Relaxed point defects in CdZnTe2 (I-42d)

Each is one defect in a periodic cell, named by the atoms that it adds and removes. Nearby atoms may have rearranged, and its site needn't be the most stable one. Unless it was free, the lattice is the bulk crystal's, which may come from another functional.

Sn in place of one Te atom (Cd24SnTe47Zn24, charge +1, atomic moments summing to 1.7 μB), relaxed in r2SCAN+rVV10:
96
Lattice="-9.4821 -9.4821 -6.2378 9.4821 -9.4821 -6.2378 6.3214 -6.3214 12.4756" pbc="T T T"
Sn 1.799 -17.377 -10.914
Cd -0.048 -15.769 -9.32
Te 1.551 -20.394 -7.787
Te -4.738 -14.065 -7.798
Te 1.59 -14.066 -7.79
Cd 3.155 -15.796 -6.204
Zn -0.007 -12.638 -6.229
Zn 6.321 -12.644 -6.242
Te 4.891 -20.532 -4.682
Te 1.415 -17.378 -4.667
Te -1.425 -14.226 -4.682
Te 4.904 -14.211 -4.672
Te -4.896 -11.054 -4.695
Te 1.427 -11.063 -4.681
Te 7.738 -11.062 -4.665
Te -1.413 -7.895 -4.673
Te 4.895 -7.897 -4.677
Cd 3.155 -18.956 -3.112
Zn -0.007 -15.799 -3.108
Zn 6.32 -15.795 -3.114
Cd -3.15 -12.651 -3.108
Cd 9.473 -12.666 -3.125
Cd 3.155 -12.641 -3.115
Zn 0.008 -9.48 -3.12
Zn 6.297 -9.485 -3.117
Cd -3.132 -6.32 -3.115
Cd 3.156 -6.32 -3.116
Zn -6.257 -9.559 -3.032
Te 4.748 -23.518 -1.553
Te -1.583 -17.228 -1.557
Te 4.738 -17.217 -1.562
Te 1.581 -14.379 -1.56
Te -1.575 -10.902 -1.567
Te 4.736 -10.91 -1.552
Te 1.581 -8.06 -1.558
Te 7.901 -8.081 -1.564
Te -1.573 -4.576 -1.556
Te 7.901 -14.381 -1.549
Te -4.732 -8.037 -1.542
Cd 6.315 -18.931 0.007
Zn 3.158 -15.8 -0.001
Zn 9.49 -15.8 0.005
Cd 0.003 -12.644 -0.006
Cd 6.316 -12.643 0.003
Zn -3.138 -9.489 0.009
Zn 3.16 -9.479 0.001
Zn 9.473 -9.479 0.028
Cd 0.007 -6.321 -0.004
Cd 6.32 -6.32 0.002
Zn 3.162 -3.176 0.003
Te -1.741 -14.226 1.547
Te 4.579 -20.533 1.55
Te 1.742 -17.388 1.555
Te 8.06 -17.372 1.563
Te 4.582 -14.227 1.562
Te 10.903 -14.216 1.572
Te 1.734 -11.061 1.558
Te 8.049 -11.068 1.567
Te -1.74 -7.889 1.562
Te 4.588 -7.905 1.557
Te 1.738 -4.746 1.563
Zn 3.158 -18.953 3.128
Zn 9.474 -18.945 3.128
Cd -0.005 -15.808 3.091
Cd 6.323 -15.793 3.125
Cd 12.646 -15.799 3.126
Zn -3.157 -12.639 3.093
Zn 3.178 -12.624 3.107
Zn 9.475 -12.64 3.132
Cd 0.015 -9.464 3.106
Cd 6.316 -9.48 3.127
Zn 3.164 -6.327 3.119
Te 4.744 -17.537 4.68
Te 11.064 -17.534 4.684
Te 1.595 -14.081 4.66
Te 7.896 -14.06 4.689
Te -1.602 -11.199 4.669
Te 4.737 -11.216 4.693
Te 11.06 -11.211 4.68
Te 1.583 -7.746 4.686
Te 4.734 -4.894 4.675
Zn 0.067 -12.563 6.139
Cd 3.191 -15.792 6.242
Cd 9.477 -15.796 6.241
Cd 15.757 -15.823 6.211
Zn 6.326 -12.632 6.248
Zn 12.626 -12.632 6.245
Cd 3.164 -9.478 6.244
Cd 9.477 -9.478 6.238
Zn 6.314 -6.325 6.229
Cd 3.166 -3.175 6.249
Te 1.413 -11.068 7.821
Te 7.75 -11.05 7.807
Te 4.895 -7.892 7.805
Zn 6.32 -9.473 9.357
Te 7.911 -8.048 10.929
